Relaxed structures from a DFT study of HBr adsorbed on bare wurtzite ZnO(10-10)

They can include metastable forms and reference structures, such as a clean host or a free molecule. Learned potentials proposed many of the starting structures, and made any amorphous part.

A slab (BrHO64Zn64), relaxed in r2SCAN+rVV10 with the first 64 atoms held:
130
Lattice="12.9027 0 0 0 10.3924 0 0 0 26" pbc="T T F"
O 1.611 1.972 5
O 4.837 1.972 5
O 8.062 1.972 5
O 11.288 1.972 5
O 1.611 7.168 5
O 4.837 7.168 5
O 8.062 7.168 5
O 11.288 7.168 5
Zn 1.607 0.163 5.344
Zn 4.833 0.163 5.344
Zn 8.059 0.163 5.344
Zn 11.284 0.163 5.344
Zn 1.607 5.359 5.344
Zn 4.833 5.359 5.344
Zn 8.059 5.359 5.344
Zn 11.284 5.359 5.344
Zn 3.224 2.578 5.815
Zn 6.45 2.578 5.815
Zn 9.675 2.578 5.815
Zn 12.901 2.578 5.815
Zn 3.224 7.774 5.815
Zn 6.45 7.774 5.815
Zn 9.675 7.774 5.815
Zn 12.901 7.774 5.815
O 3.22 4.541 5.964
O 6.446 4.541 5.964
O 9.671 4.541 5.964
O 12.897 4.541 5.964
O 3.22 9.737 5.964
O 6.446 9.737 5.964
O 9.671 9.737 5.964
O 12.897 9.737 5.964
O 0.003 1.941 7.765
O 3.228 1.941 7.765
O 6.454 1.941 7.765
O 9.68 1.941 7.765
O 0.003 7.137 7.765
O 3.228 7.137 7.765
O 6.454 7.137 7.765
O 9.68 7.137 7.765
Zn -0.001 5.179 7.878
Zn 3.225 5.179 7.878
Zn 6.45 5.179 7.878
Zn 9.676 5.179 7.878
Zn -0.001 10.376 7.878
Zn 3.225 10.376 7.878
Zn 6.45 10.376 7.878
Zn 9.676 10.376 7.878
Zn 1.616 2.556 8.675
Zn 4.841 2.556 8.675
Zn 8.067 2.556 8.675
Zn 11.293 2.556 8.675
Zn 1.616 7.752 8.675
Zn 4.841 7.752 8.675
Zn 8.067 7.752 8.675
Zn 11.293 7.752 8.675
O 1.612 4.53 8.758
O 4.838 4.53 8.758
O 8.064 4.53 8.758
O 11.289 4.53 8.758
O 1.612 9.726 8.758
O 4.838 9.726 8.758
O 8.064 9.726 8.758
O 11.289 9.726 8.758
O 1.614 1.934 10.549
O 4.819 1.938 10.569
O 8.066 1.933 10.568
O 11.312 1.938 10.569
Zn 8.065 5.149 10.642
Zn 1.613 5.157 10.634
Zn 4.855 5.152 10.635
Zn 11.275 5.152 10.635
O 1.614 7.139 10.566
O 4.85 7.132 10.557
O 8.066 7.128 10.559
O 11.282 7.132 10.557
Zn 1.613 10.368 10.623
Zn 4.838 10.363 10.636
Zn 8.065 10.353 10.647
Zn 11.292 10.363 10.636
Zn 3.239 7.766 11.432
Zn 6.459 7.78 11.443
Zn 9.672 7.781 11.444
Zn 12.892 7.766 11.432
Zn 0.033 2.598 11.484
Zn 3.195 2.598 11.484
Zn 6.44 2.571 11.453
Zn 9.691 2.57 11.453
O 6.457 4.53 11.549
O 9.673 4.53 11.549
O 3.235 4.556 11.519
O 12.895 4.556 11.519
O 0.015 9.728 11.557
O 3.212 9.728 11.557
O 6.445 9.739 11.559
O 9.685 9.739 11.559
O 3.262 7.121 13.348
O 12.87 7.121 13.348
Zn 3.298 0.049 13.419
Zn 12.833 0.049 13.42
O 6.439 1.938 13.371
O 9.692 1.938 13.371
O 0.049 1.973 13.362
O 3.18 1.973 13.363
O 6.459 7.127 13.351
O 9.672 7.127 13.351
Zn 3.237 5.112 13.468
Zn 12.894 5.112 13.468
Zn 6.455 5.155 13.498
Zn 9.676 5.155 13.498
Zn 6.45 10.371 13.516
Zn 9.681 10.371 13.516
Zn 4.806 2.737 14.011
Zn 8.066 2.746 13.981
Zn 11.325 2.737 14.011
Zn 1.614 7.742 13.966
Zn 4.863 7.945 13.985
Zn 8.066 7.943 13.981
Zn 11.268 7.945 13.985
O 1.614 4.581 14.256
O 4.847 4.558 14.313
O 8.065 4.558 14.316
O 11.284 4.558 14.313
O 1.614 9.653 14.276
O 4.818 9.755 14.32
O 8.065 9.754 14.318
O 11.313 9.755 14.32
Zn 1.614 2.701 14.45
H 1.614 10.059 15.178
Br 1.612 1.491 16.474

A slab (BrHO64Zn64), relaxed in r2SCAN+rVV10 with the first 64 atoms held:
130
Lattice="12.9027 0 0 0 10.3924 0 0 0 26" pbc="T T F"
O 1.611 1.972 5
O 4.837 1.972 5
O 8.062 1.972 5
O 11.288 1.972 5
O 1.611 7.168 5
O 4.837 7.168 5
O 8.062 7.168 5
O 11.288 7.168 5
Zn 1.607 0.163 5.344
Zn 4.833 0.163 5.344
Zn 8.059 0.163 5.344
Zn 11.284 0.163 5.344
Zn 1.607 5.359 5.344
Zn 4.833 5.359 5.344
Zn 8.059 5.359 5.344
Zn 11.284 5.359 5.344
Zn 3.224 2.578 5.815
Zn 6.45 2.578 5.815
Zn 9.675 2.578 5.815
Zn 12.901 2.578 5.815
Zn 3.224 7.774 5.815
Zn 6.45 7.774 5.815
Zn 9.675 7.774 5.815
Zn 12.901 7.774 5.815
O 3.22 4.541 5.964
O 6.446 4.541 5.964
O 9.671 4.541 5.964
O 12.897 4.541 5.964
O 3.22 9.737 5.964
O 6.446 9.737 5.964
O 9.671 9.737 5.964
O 12.897 9.737 5.964
O 0.003 1.941 7.765
O 3.228 1.941 7.765
O 6.454 1.941 7.765
O 9.68 1.941 7.765
O 0.003 7.137 7.765
O 3.228 7.137 7.765
O 6.454 7.137 7.765
O 9.68 7.137 7.765
Zn -0.001 5.179 7.878
Zn 3.225 5.179 7.878
Zn 6.45 5.179 7.878
Zn 9.676 5.179 7.878
Zn -0.001 10.376 7.878
Zn 3.225 10.376 7.878
Zn 6.45 10.376 7.878
Zn 9.676 10.376 7.878
Zn 1.616 2.556 8.675
Zn 4.841 2.556 8.675
Zn 8.067 2.556 8.675
Zn 11.293 2.556 8.675
Zn 1.616 7.752 8.675
Zn 4.841 7.752 8.675
Zn 8.067 7.752 8.675
Zn 11.293 7.752 8.675
O 1.612 4.53 8.758
O 4.838 4.53 8.758
O 8.064 4.53 8.758
O 11.289 4.53 8.758
O 1.612 9.726 8.758
O 4.838 9.726 8.758
O 8.064 9.726 8.758
O 11.289 9.726 8.758
O 1.597 7.128 10.543
O 4.855 7.125 10.54
O 1.599 1.945 10.561
O 4.848 1.927 10.559
O 8.066 1.923 10.558
O 11.293 1.929 10.564
Zn 1.619 5.161 10.639
Zn 4.844 5.158 10.641
Zn 8.053 5.17 10.642
Zn 11.28 5.178 10.633
O 8.036 7.146 10.588
O 11.304 7.154 10.588
Zn 4.868 10.346 10.629
Zn 11.283 10.344 10.635
Zn 1.595 10.371 10.61
Zn 8.062 10.335 10.651
Zn 3.232 2.571 11.424
Zn 6.459 2.584 11.448
Zn 9.673 2.581 11.44
Zn 12.894 2.607 11.437
Zn 3.231 7.779 11.405
O 3.228 4.517 11.528
O 9.674 4.542 11.542
O 12.894 4.56 11.547
Zn 0.035 7.76 11.505
Zn 6.405 7.753 11.54
Zn 9.664 7.779 11.453
O 3.21 9.749 11.491
O 6.452 4.542 11.564
O 0.01 9.732 11.554
O 6.454 9.718 11.559
O 9.686 9.739 11.567
O 3.24 7.158 13.223
O 3.195 1.893 13.34
O 6.455 1.904 13.346
O 0.018 1.94 13.364
O 9.685 1.939 13.357
O 9.666 7.148 13.375
O 0.054 7.197 13.441
Zn 3.318 10.32 13.361
Zn 12.832 10.379 13.415
Zn 3.268 5.217 13.457
Zn 6.426 5.186 13.526
Zn 9.661 5.177 13.489
Zn 12.886 5.212 13.481
O 6.357 7.156 13.467
Zn 6.446 10.317 13.515
Zn 9.675 10.362 13.52
Zn 1.633 2.825 13.917
Zn 4.829 2.701 13.953
Zn 8.052 2.749 13.962
Zn 11.293 2.774 13.961
Zn 8.017 7.922 14.003
Zn 11.283 7.943 14.002
O 4.822 4.506 14.295
O 1.622 4.623 14.258
O 8.056 4.56 14.304
O 11.287 4.583 14.298
Zn 1.716 7.626 14.337
Zn 4.711 7.859 14.346
O 1.612 9.698 14.287
O 4.825 9.749 14.311
O 8.074 9.741 14.327
O 11.306 9.764 14.347
H 1.692 9.937 15.219
Br 3.097 7.416 16.322

A slab (BrHO64Zn64), relaxed in r2SCAN+rVV10 with the first 64 atoms held:
130
Lattice="12.9027 0 0 0 10.3924 0 0 0 26" pbc="T T F"
O 1.611 1.972 5
O 4.837 1.972 5
O 8.062 1.972 5
O 11.288 1.972 5
O 1.611 7.168 5
O 4.837 7.168 5
O 8.062 7.168 5
O 11.288 7.168 5
Zn 1.607 0.163 5.344
Zn 4.833 0.163 5.344
Zn 8.059 0.163 5.344
Zn 11.284 0.163 5.344
Zn 1.607 5.359 5.344
Zn 4.833 5.359 5.344
Zn 8.059 5.359 5.344
Zn 11.284 5.359 5.344
Zn 3.224 2.578 5.815
Zn 6.45 2.578 5.815
Zn 9.675 2.578 5.815
Zn 12.901 2.578 5.815
Zn 3.224 7.774 5.815
Zn 6.45 7.774 5.815
Zn 9.675 7.774 5.815
Zn 12.901 7.774 5.815
O 3.22 4.541 5.964
O 6.446 4.541 5.964
O 9.671 4.541 5.964
O 12.897 4.541 5.964
O 3.22 9.737 5.964
O 6.446 9.737 5.964
O 9.671 9.737 5.964
O 12.897 9.737 5.964
O 0.003 1.941 7.765
O 3.228 1.941 7.765
O 6.454 1.941 7.765
O 9.68 1.941 7.765
O 0.003 7.137 7.765
O 3.228 7.137 7.765
O 6.454 7.137 7.765
O 9.68 7.137 7.765
Zn -0.001 5.179 7.878
Zn 3.225 5.179 7.878
Zn 6.45 5.179 7.878
Zn 9.676 5.179 7.878
Zn -0.001 10.376 7.878
Zn 3.225 10.376 7.878
Zn 6.45 10.376 7.878
Zn 9.676 10.376 7.878
Zn 1.616 2.556 8.675
Zn 4.841 2.556 8.675
Zn 8.067 2.556 8.675
Zn 11.293 2.556 8.675
Zn 1.616 7.752 8.675
Zn 4.841 7.752 8.675
Zn 8.067 7.752 8.675
Zn 11.293 7.752 8.675
O 1.612 4.53 8.758
O 4.838 4.53 8.758
O 8.064 4.53 8.758
O 11.289 4.53 8.758
O 1.612 9.726 8.758
O 4.838 9.726 8.758
O 8.064 9.726 8.758
O 11.289 9.726 8.758
O 1.614 1.933 10.557
O 4.841 1.931 10.559
O 8.066 1.932 10.56
O 11.29 1.932 10.559
Zn 1.613 5.156 10.638
Zn 4.836 5.158 10.641
Zn 8.065 5.154 10.643
Zn 11.294 5.158 10.641
O 1.614 7.125 10.552
O 4.832 7.131 10.56
O 8.065 7.128 10.56
O 11.299 7.131 10.56
Zn 4.84 10.348 10.641
Zn 8.065 10.348 10.642
Zn 11.289 10.348 10.641
Zn 1.613 10.351 10.639
Zn 0.001 2.572 11.44
Zn 3.227 2.572 11.44
Zn 6.452 2.583 11.438
Zn 9.678 2.583 11.438
Zn 0.015 7.785 11.448
Zn 3.213 7.784 11.449
Zn 6.448 7.774 11.437
Zn 9.682 7.774 11.436
O 0 9.743 11.55
O 0.004 4.531 11.554
O 3.223 4.531 11.552
O 6.449 4.54 11.554
O 9.68 4.54 11.554
O 3.226 9.743 11.55
O 6.452 9.733 11.553
O 9.677 9.733 11.554
O 0.008 7.145 13.338
O 3.219 7.145 13.339
O 0.01 1.939 13.357
O 3.218 1.939 13.357
O 6.451 1.943 13.351
O 9.68 1.943 13.351
O 6.45 7.14 13.353
O 9.68 7.14 13.352
Zn 3.23 5.187 13.48
Zn 6.448 5.177 13.503
Zn 9.682 5.177 13.503
Zn 12.9 5.187 13.483
Zn 0.018 10.356 13.5
Zn 3.209 10.356 13.5
Zn 6.448 10.37 13.5
Zn 9.682 10.37 13.501
Zn 1.614 2.776 13.967
Zn 4.835 2.759 13.963
Zn 8.066 2.763 13.963
Zn 11.296 2.76 13.963
Zn 4.829 7.959 13.958
Zn 8.065 7.962 13.961
Zn 11.301 7.959 13.956
Zn 1.613 7.895 14.138
O 1.614 4.586 14.339
O 4.831 4.567 14.319
O 8.065 4.571 14.317
O 11.299 4.568 14.32
O 1.613 9.747 14.335
O 4.834 9.767 14.32
O 8.065 9.77 14.317
O 11.296 9.766 14.319
Br 1.614 6.62 16.444
H 1.606 7.833 17.204

A slab (BrHO64Zn64), relaxed in r2SCAN+rVV10 with the first 64 atoms held:
130
Lattice="12.9027 0 0 0 10.3924 0 0 0 26" pbc="T T F"
O 1.611 1.972 5
O 4.837 1.972 5
O 8.062 1.972 5
O 11.288 1.972 5
O 1.611 7.168 5
O 4.837 7.168 5
O 8.062 7.168 5
O 11.288 7.168 5
Zn 1.607 0.163 5.344
Zn 4.833 0.163 5.344
Zn 8.059 0.163 5.344
Zn 11.284 0.163 5.344
Zn 1.607 5.359 5.344
Zn 4.833 5.359 5.344
Zn 8.059 5.359 5.344
Zn 11.284 5.359 5.344
Zn 3.224 2.578 5.815
Zn 6.45 2.578 5.815
Zn 9.675 2.578 5.815
Zn 12.901 2.578 5.815
Zn 3.224 7.774 5.815
Zn 6.45 7.774 5.815
Zn 9.675 7.774 5.815
Zn 12.901 7.774 5.815
O 3.22 4.541 5.964
O 6.446 4.541 5.964
O 9.671 4.541 5.964
O 12.897 4.541 5.964
O 3.22 9.737 5.964
O 6.446 9.737 5.964
O 9.671 9.737 5.964
O 12.897 9.737 5.964
O 0.003 1.941 7.765
O 3.228 1.941 7.765
O 6.454 1.941 7.765
O 9.68 1.941 7.765
O 0.003 7.137 7.765
O 3.228 7.137 7.765
O 6.454 7.137 7.765
O 9.68 7.137 7.765
Zn -0.001 5.179 7.878
Zn 3.225 5.179 7.878
Zn 6.45 5.179 7.878
Zn 9.676 5.179 7.878
Zn -0.001 10.376 7.878
Zn 3.225 10.376 7.878
Zn 6.45 10.376 7.878
Zn 9.676 10.376 7.878
Zn 1.616 2.556 8.675
Zn 4.841 2.556 8.675
Zn 8.067 2.556 8.675
Zn 11.293 2.556 8.675
Zn 1.616 7.752 8.675
Zn 4.841 7.752 8.675
Zn 8.067 7.752 8.675
Zn 11.293 7.752 8.675
O 1.612 4.53 8.758
O 4.838 4.53 8.758
O 8.064 4.53 8.758
O 11.289 4.53 8.758
O 1.612 9.726 8.758
O 4.838 9.726 8.758
O 8.064 9.726 8.758
O 11.289 9.726 8.758
O 1.629 1.933 10.542
O 11.274 1.929 10.54
O 4.824 1.959 10.587
O 8.092 1.95 10.588
Zn 4.845 5.148 10.635
Zn 1.629 5.176 10.609
Zn 11.259 5.15 10.629
O 1.628 7.142 10.56
O 4.836 7.125 10.564
O 8.063 7.12 10.558
O 11.28 7.124 10.559
Zn 1.605 10.358 10.638
Zn 4.848 10.374 10.633
Zn 8.075 10.367 10.641
Zn 11.284 10.355 10.64
Zn 8.066 5.14 10.65
Zn 12.898 2.584 11.404
Zn 3.235 7.804 11.436
Zn 6.456 7.779 11.438
Zn 9.67 7.782 11.447
Zn 12.897 7.769 11.424
Zn 3.191 2.564 11.504
Zn 6.464 2.583 11.452
Zn 9.723 2.558 11.538
O 0.015 4.554 11.49
O 6.454 9.739 11.541
O 12.9 9.714 11.526
O 3.233 9.757 11.546
O 3.215 4.537 11.553
O 6.442 4.543 11.566
O 9.674 4.522 11.558
O 9.676 9.74 11.563
O 12.887 1.963 13.222
O 0.031 7.091 13.339
O 9.672 7.101 13.344
O 3.169 2.002 13.44
O 6.459 1.953 13.374
Zn 12.81 5.126 13.361
Zn 3.294 5.184 13.414
O 3.207 7.138 13.362
O 6.443 7.136 13.355
Zn 3.241 0.016 13.479
Zn 12.859 0.022 13.454
O 9.769 1.961 13.465
Zn 9.68 5.122 13.513
Zn 6.452 5.167 13.518
Zn 6.465 10.375 13.488
Zn 9.7 10.384 13.524
Zn 1.592 8.023 13.915
Zn 4.842 2.748 14.002
Zn 8.108 2.727 14.001
Zn 8.076 7.947 13.961
Zn 11.298 7.899 13.951
Zn 4.835 7.97 13.96
Zn 1.508 2.434 14.336
Zn 11.414 2.667 14.342
O 1.613 4.507 14.287
O 8.052 4.546 14.325
O 4.821 4.569 14.345
O 11.301 4.556 14.309
O 11.305 9.703 14.292
O 1.602 9.821 14.257
O 4.839 9.78 14.296
O 8.071 9.758 14.302
H 1.532 4.747 15.219
Br 0.127 2.226 16.321
